Relaxed structures: NbC on BeTe(001)

The contact is strained to fit the semiconductor's face, in one or more orientations, and the learned potential PET-MAD chose the terminations. DFT then relaxed each cell, with the semiconductor's middle held.

A periodic cell with two interfaces (Be40C45Nb54Te45), relaxed in r2SCAN:
184
Lattice="4.0024 4.0024 0 -12.0071 8.0047 0 6.9493 -1.512 39.8827" pbc="T T T"
Te 0 2.001 0
Te -8.005 6.004 0
Te -4.002 6.003 0
Te 0 6.003 0
Te -8.005 10.006 0
Be -2.001 2.001 1.415
Be 2.001 2.001 1.415
Be -6.003 6.004 1.415
Be -2.001 6.003 1.415
Be -6.003 10.006 1.415
Te -2.001 4.002 2.83
Te 2.001 4.002 2.83
Te -10.006 8.005 2.83
Te -6.003 8.005 2.83
Te -2.001 8.005 2.83
Be -4.002 4.002 4.245
Be 0 4.002 4.245
Be 4.002 4.002 4.245
Be -8.005 8.005 4.245
Be -4.002 8.005 4.245
Te -0.001 2.003 5.654
Te -8 6.001 5.653
Te -3.993 5.996 5.668
Te -0.005 6.009 5.67
Te -8.004 10.005 5.658
Be -1.997 2.015 7.064
Be 1.997 2.02 7.061
Be -6.003 5.987 7.06
Be -1.999 6.003 7.104
Be -5.998 9.984 7.058
Te -10.003 8.001 8.424
Te -1.96 3.981 8.511
Te 2.001 4.03 8.485
Te -6.002 7.974 8.479
Te -2.034 8.024 8.507
Be -4.003 4.012 9.828
Be 4.016 3.981 9.844
Be -8.015 8.021 9.841
Be 0.039 3.996 9.98
Be -4.032 8.01 9.969
Te 4.013 1.996 11.236
Te 0.295 1.925 11.328
Te -3.905 5.969 11.291
Te -0.093 6.048 11.299
Te -4.271 10.067 11.33
Nb 2.408 1.61 13.573
Nb 0.247 3.802 13.63
Nb -2.004 6.019 13.561
Nb -4.183 8.2 13.633
Nb -6.393 10.411 13.564
Nb 3.343 4.69 13.677
Nb -5.076 5.14 13.699
Nb 1.115 6.834 13.69
Nb -7.302 7.322 13.666
C 2.012 3.336 14.75
C 5.142 4.204 14.691
C -3.31 4.653 14.745
C -2.406 7.779 14.739
C -7.755 9.111 14.711
C -1.071 2.457 14.758
C -0.202 5.557 14.786
C -5.525 6.898 14.763
C -4.618 9.996 14.764
Nb 2.921 -0.193 16.025
Nb 3.816 2.879 16.029
Nb -1.516 4.254 16.03
Nb -5.944 8.683 16.045
Nb 0.688 2.008 16.076
Nb 1.608 5.105 16.095
Nb -3.749 6.455 16.081
Nb -0.65 7.329 16.084
Nb -2.847 9.567 16.087
C 2.491 1.567 17.346
C 5.595 2.453 17.349
C 0.252 3.784 17.369
C 3.377 4.669 17.368
C -5.075 5.125 17.38
C -1.967 6.009 17.369
C 1.139 6.895 17.377
C -7.317 7.345 17.362
C -4.195 8.239 17.374
Nb 4.265 1.115 18.675
Nb -1.071 2.462 18.683
Nb 2.044 3.337 18.681
Nb 5.141 4.235 18.669
Nb -3.298 4.69 18.673
Nb -0.203 5.553 18.699
Nb -5.52 6.903 18.685
Nb -2.42 7.785 18.701
Nb -4.647 10.007 18.692
C 2.925 -0.208 19.94
C 0.717 2.025 19.939
C 3.833 2.903 19.939
C -1.527 4.233 19.948
C 1.596 5.124 19.948
C -3.737 6.469 19.949
C -0.625 7.351 19.946
C -5.967 8.677 19.949
C -2.853 9.581 19.955
Nb 2.487 1.579 21.199
Nb 5.615 2.458 21.206
Nb 0.261 3.794 21.217
Nb 3.395 4.705 21.189
Nb -5.066 5.152 21.205
Nb -1.963 6.012 21.218
Nb 1.16 6.917 21.199
Nb -7.291 7.373 21.215
Nb -4.179 8.253 21.214
C 4.28 1.128 22.52
C 2.057 3.361 22.516
C 5.166 4.25 22.518
C -3.298 4.693 22.525
C -0.179 5.573 22.512
C 2.939 6.467 22.522
C -5.514 6.911 22.547
C -2.401 7.813 22.53
C -4.625 10.02 22.541
Nb 3.847 2.895 23.797
Nb 6.941 3.812 23.811
Nb -1.51 4.25 23.812
Nb 1.619 5.149 23.806
Nb -0.617 7.35 23.81
Nb 0.691 2.018 23.857
Nb -3.739 6.44 23.854
Nb -5.936 8.691 23.858
Nb -2.866 9.58 23.867
C 2.488 1.571 25.128
C 5.613 2.491 25.136
C 0.292 3.807 25.144
C 3.393 4.702 25.106
C -1.953 6.026 25.13
C -1.048 9.122 25.131
C 1.17 6.907 25.155
C -7.264 7.363 25.201
C -4.17 8.254 25.179
Nb 4.258 1.16 26.21
Nb 2.114 3.387 26.197
Nb -0.195 5.571 26.19
Nb -2.38 7.802 26.228
Nb 7.335 2.093 26.316
Nb 5.148 4.253 26.26
Nb -3.249 4.683 26.266
Nb 2.931 6.504 26.329
Nb -5.469 6.892 26.325
Te 7.026 4.199 28.557
Te -1.019 4.397 28.599
Te 2.905 4.587 28.588
Te -1.111 8.767 28.56
Te -5.051 8.49 28.652
Be -3.061 4.52 29.92
Be 4.955 4.452 29.906
Be 4.97 0.479 30.042
Be -3.071 8.502 30.044
Be 0.938 4.497 30.061
Te 0.969 2.45 31.373
Te 4.924 2.491 31.4
Te -3.026 6.489 31.407
Te 0.928 6.527 31.384
Te 8.956 2.488 31.459
Be 2.935 2.485 32.818
Be 6.933 2.497 32.824
Be -5.036 6.489 32.827
Be -1.039 6.492 32.826
Be 2.951 6.488 32.783
Te 6.951 0.491 34.226
Te -1.048 4.481 34.215
Te 2.942 4.491 34.215
Te 6.948 4.494 34.231
Te -1.052 8.491 34.231
Be 4.948 0.489 35.638
Be 0.946 4.492 35.638
Be 4.948 4.491 35.638
Be -3.057 8.494 35.638
Be 0.946 8.494 35.638
Te 0.946 2.49 37.053
Te 4.948 2.49 37.053
Te 8.95 2.49 37.053
Te -3.057 6.493 37.053
Te 0.946 6.493 37.053
Be 2.947 2.49 38.468
Be 6.949 2.49 38.468
Be -5.058 6.493 38.468
Be -1.055 6.493 38.468
Be 2.947 6.493 38.468

A periodic cell with two interfaces (Be40C43Nb49Te46), relaxed in r2SCAN:
178
Lattice="4.0024 8.0047 0 -8.0047 4.0024 0 2.8625 -3.2579 39.2164" pbc="T T T"
Te -4.002 2.001 0
Te 0 2.001 0
Te -4.002 6.003 0
Te 0 6.003 0
Te -4.002 10.006 0
Be -2.001 2.001 1.415
Be -6.003 6.003 1.415
Be -2.001 6.003 1.415
Be 2.001 6.003 1.415
Be -2.001 10.006 1.415
Te -6.003 4.002 2.83
Te -2.001 4.002 2.83
Te 2.001 4.002 2.83
Te -2.001 8.005 2.83
Te 2.001 8.005 2.83
Be 0 0 4.245
Be -4.002 4.002 4.245
Be 0 4.002 4.245
Be -4.002 8.005 4.245
Be 0 8.005 4.245
Te -4.008 2.005 5.647
Te -0.016 2.002 5.64
Te -3.986 6 5.66
Te 0.025 6.005 5.659
Te -4.013 10.002 5.678
Be -6.016 5.988 7.027
Be -2.014 1.99 7.058
Be -1.967 5.99 7.069
Be 1.998 6.019 7.12
Be -1.99 10.027 7.071
Te -1.894 8.011 8.444
Te 2.002 3.947 8.476
Te -6.05 4.044 8.473
Te -2.023 3.969 8.471
Te 1.991 8.041 8.537
Be -3.882 7.998 9.782
Be -0.014 0.031 9.944
Be -0.071 3.902 9.914
Be -4.06 4.006 9.863
Be 0.047 8.093 10.026
Te 3.987 5.953 11.239
Te -3.802 6.089 11.215
Te -4.169 2.155 11.321
Te 0.085 5.83 11.305
Te -0.022 1.941 11.566
Nb 2.162 3.905 11.945
C 2.486 3.73 13.955
C 0.592 -0.285 14.099
C -4.456 4.687 14.14
Nb 0.554 4.979 14.141
C -1.485 5.721 14.104
Nb 3.644 5.771 14.139
C 1.565 6.819 14.127
C -2.422 8.72 14.105
Nb -1.491 0.655 14.246
Nb 1.649 1.591 14.153
C -3.384 1.719 14.156
Nb -5.413 2.657 14.239
Nb -3.37 6.728 14.176
Nb -2.568 3.764 14.257
Nb -0.459 7.792 14.298
Nb 2.509 3.737 16.182
C -1.427 0.732 16.348
C 1.563 1.737 16.297
C -2.442 3.741 16.349
C 0.563 4.742 16.338
C -3.456 6.748 16.342
Nb 0.559 -0.25 16.354
Nb -3.399 1.748 16.398
C -5.445 2.72 16.373
Nb -0.415 2.757 16.398
Nb -4.444 4.758 16.399
Nb -1.44 5.697 16.361
C 3.567 5.727 16.351
Nb 1.604 6.697 16.398
C -0.448 7.742 16.362
Nb -2.504 8.73 16.392
C 0.568 -0.267 18.624
Nb -1.435 0.733 18.579
C -3.438 1.732 18.629
Nb 1.577 1.736 18.568
Nb -5.445 2.725 18.589
C -0.437 2.732 18.572
Nb -2.446 3.736 18.563
C 2.566 3.735 18.598
C -4.444 4.736 18.636
Nb 0.571 4.737 18.569
C -1.441 5.741 18.612
Nb 3.574 5.728 18.606
Nb -3.436 6.742 18.591
C 1.567 6.741 18.63
Nb -0.444 7.747 18.573
C -2.435 8.737 18.649
C 1.564 1.739 20.821
C -2.439 3.738 20.833
C 0.564 4.732 20.819
C -0.433 7.733 20.825
Nb 0.563 -0.25 20.907
C -1.435 0.736 20.851
Nb -3.43 1.736 20.903
C -5.442 2.736 20.877
Nb -0.461 2.745 20.897
Nb 2.553 3.725 20.916
Nb -4.429 4.732 20.918
Nb -1.428 5.736 20.893
C 3.571 5.732 20.887
C -3.441 6.739 20.889
Nb 1.567 6.74 20.912
Nb -2.428 8.737 20.946
Nb -1.417 0.719 23.039
Nb 0.589 4.721 23.033
C -3.428 1.741 23.099
Nb 1.589 1.726 23.098
Nb -5.469 2.734 23.072
C -0.452 2.743 23.081
Nb -2.488 3.755 23.105
C -1.441 5.737 23.1
Nb 3.603 5.715 23.051
C 1.575 6.726 23.123
Nb -3.448 6.772 23.079
Nb -0.447 7.763 23.08
C 0.558 -0.266 23.161
C 2.571 3.731 23.169
C -4.451 4.745 23.168
C -2.422 8.739 23.225
Nb 0.566 -0.153 25.249
Nb -3.401 1.753 25.179
Nb -0.519 2.792 25.24
Nb -1.353 5.692 25.201
Nb 1.478 6.667 25.205
C 1.474 1.735 25.312
Nb 2.408 3.658 25.322
Nb -4.484 4.674 25.295
C 0.545 4.706 25.325
C -0.325 7.712 25.266
Nb -2.157 8.74 25.347
C -2.48 3.807 25.352
Te -1.483 0.692 27.003
Te 3.704 5.653 26.951
Te -4.96 2.74 27.56
Te 2.893 2.42 27.944
Te -1.404 6.844 27.931
Te -0.975 3.353 28.198
Be 1.092 -1.426 29.136
Be -3.086 2.861 29.253
Be 0.953 2.688 29.37
Be -3.25 6.699 29.409
Be 0.365 6.802 29.513
Te 0.853 0.611 30.625
Te -3.147 0.813 30.681
Te 4.878 4.746 30.728
Te 0.945 4.792 30.742
Te -3.194 4.725 30.818
Be -1.126 0.706 32.091
Be -1.127 4.731 32.147
Be -1.133 8.761 32.146
Be 2.806 0.715 32.157
Be 2.899 4.819 32.178
Te -1.127 2.716 33.53
Te 2.849 2.761 33.539
Te -1.135 6.742 33.549
Te 2.855 -1.267 33.574
Te 2.866 6.778 33.581
Be 0.861 -1.257 34.971
Be -3.141 2.746 34.971
Be 0.861 2.746 34.971
Be 4.864 2.746 34.971
Be 0.861 6.748 34.971
Te -3.141 0.745 36.386
Te 0.861 0.745 36.386
Te -3.141 4.747 36.386
Te 0.861 4.747 36.386
Te 4.864 4.747 36.386
Be -1.14 0.745 37.801
Be 2.863 0.745 37.801
Be -1.14 4.747 37.801
Be 2.862 4.747 37.801
Be -1.14 8.749 37.801
